Relaxed structures: ZnSe0.6875Te0.3125/Hg0.0625Mg0.9375S on ZnSe(110)

Each layer is strained to the substrate's lattice, and an alloy is one quasirandom cell.

Bulk ZnSe0.6875Te0.3125, strained in its (110) plane (11 Se, 5 Te and 16 Zn atoms), relaxed in r2SCAN+rVV10:
32
Lattice="7.9861 0 0 0 11.294 0 0 0 8.3458" pbc="T T T"
Zn 0.001 5.612 1.05
Zn 0.091 0.048 1.147
Zn 3.907 0.11 1.054
Se 1.993 4.21 1.074
Se 5.997 4.206 1.076
Zn 3.998 5.557 1.141
Se 2.005 9.862 1.081
Te 5.984 9.862 1.076
Zn 1.998 8.385 3.042
Se 0.012 1.492 3.099
Se 3.978 1.472 3.119
Zn 1.995 2.879 3.128
Zn 5.988 2.859 3.12
Se 0.018 6.946 3.115
Se 3.968 6.953 3.113
Zn 5.981 8.295 3.123
Zn 0.005 0.143 5.095
Zn 3.98 5.583 5.115
Zn 3.983 0.198 5.225
Se 1.989 4.212 5.182
Se 5.992 4.213 5.187
Zn 0.008 5.635 5.211
Te 2.001 9.851 5.188
Te 5.982 9.861 5.179
Te 0.013 1.463 7.315
Se 3.976 1.477 7.328
Zn 2.08 2.985 7.299
Zn 5.903 2.953 7.314
Se 0.027 6.939 7.318
Te 3.979 6.955 7.315
Zn 6.095 8.409 7.302
Zn 1.906 8.491 7.4

A superlattice of the two layers (2 Hg, 30 Mg, 32 S, 22 Se, 10 Te and 32 Zn atoms), relaxed in r2SCAN:
128
Lattice="7.9861 0 0 0 11.294 0 0 0 32.7534" pbc="T T T"
Zn 0.079 0.169 1.018
Se 2.002 4.296 1.038
Se 5.991 4.297 1.043
Zn 0.003 5.704 1.008
Zn 3.998 5.7 0.958
Te 5.991 9.93 1.022
Zn 3.915 0.169 1.057
Se 1.995 9.955 1.054
Se 0.011 1.599 3.006
Se 3.965 7.04 3.002
Zn 1.99 8.484 3.013
Se 3.983 1.568 3.096
Zn 2.007 2.991 3.106
Zn 5.98 2.98 3.105
Se 0.016 7.032 3.083
Zn 5.98 8.394 3.096
Zn -0.001 0.242 5.004
Zn 3.974 5.694 5.032
Zn 3.977 0.285 5.197
Se 1.992 4.308 5.163
Se 5.985 4.32 5.166
Zn 0.011 5.728 5.181
Te 1.992 9.945 5.158
Te 5.981 9.953 5.157
Te 0.005 1.549 7.251
Se 3.976 1.571 7.296
Zn 2.072 3.068 7.285
Zn 5.903 3.051 7.291
Se 0.023 7.037 7.291
Te 3.976 7.052 7.256
Zn 6.091 8.51 7.295
Zn 1.905 8.587 7.373
Zn 0.083 0.139 9.436
Zn 3.907 0.199 9.356
Se 1.986 4.308 9.402
Se 5.989 4.301 9.4
Zn 3.993 5.66 9.436
Zn 7.977 5.71 9.364
Te 5.979 9.946 9.433
Se 2 9.956 9.402
Se 0.008 1.582 11.395
Se 3.966 1.565 11.422
Zn 5.977 2.946 11.447
Se 0.009 7.046 11.431
Se 3.959 7.052 11.418
Zn 1.988 8.488 11.376
Zn 1.988 2.983 11.467
Zn 5.971 8.4 11.511
Zn 7.981 0.201 13.362
Zn 3.977 5.685 13.415
Zn 3.976 0.288 13.511
Se 1.984 4.308 13.536
Se 5.987 4.312 13.505
Zn 0 5.745 13.521
Te 1.999 9.928 13.542
Te 5.97 9.937 13.596
Te 7.98 1.599 15.542
Se 3.991 1.55 15.617
Te 3.994 7.001 15.647
Se 7.983 7.039 15.629
Zn 2.102 3.071 15.676
Zn 5.876 3.085 15.658
Zn 1.917 8.529 15.757
Zn 6.068 8.532 15.79
S 1.992 4.157 17.747
S 5.994 4.158 17.74
Mg 0.001 5.566 17.732
S 2.063 9.751 17.726
Mg 3.99 11.246 17.67
Hg 7.979 11.266 17.736
S 5.917 9.75 17.753
Mg 3.993 5.501 17.917
S 3.996 1.304 19.714
Mg 2.01 2.721 19.734
Mg 5.983 2.723 19.732
S 0.005 6.964 19.738
Mg 1.997 8.375 19.743
S 3.994 6.978 19.83
Mg 5.995 8.367 19.756
S 0.003 1.38 19.885
S 2.01 4.145 21.729
S 5.986 4.146 21.731
Mg 0.006 5.543 21.735
S 2.005 9.781 21.749
S 5.992 9.783 21.747
Mg 3.998 11.201 21.733
Mg 3.997 5.546 21.792
Mg 0.006 11.174 21.786
S 3.998 1.317 23.739
S 0.006 1.382 23.699
Mg 2.018 2.747 23.734
Mg 5.98 2.748 23.739
S 0.007 6.947 23.742
Mg 5.992 8.349 23.72
Mg 2.006 8.355 23.734
S 3.998 6.944 23.777
S 2.004 4.136 25.745
S 5.913 9.72 25.725
S 5.995 4.136 25.753
Mg 0.007 5.549 25.753
Mg 3.999 5.547 25.775
S 2.086 9.713 25.756
Hg 0.008 11.204 25.791
Mg 3.998 11.221 25.751
Mg 2.02 2.735 27.742
Mg 5.991 8.355 27.727
S 4.001 1.311 27.768
Mg 5.978 2.746 27.761
S 4.001 6.941 27.779
S 0.005 6.952 27.763
Mg 2.008 8.355 27.775
S 0.004 1.382 27.877
S 2.005 4.145 29.73
S 5.993 9.796 29.691
S 5.992 4.147 29.765
Mg 0.013 5.537 29.764
Mg 3.991 5.534 29.769
S 2.004 9.791 29.755
Mg 0.008 11.19 29.81
Mg 3.995 11.206 29.789
Mg 5.997 8.292 31.599
Mg 2.001 2.773 31.736
S 3.971 6.964 31.746
S 0.022 1.37 31.767
S 3.978 1.362 31.781
Mg 5.992 2.74 31.763
S 0.03 6.953 31.767
Mg 1.998 8.402 31.758
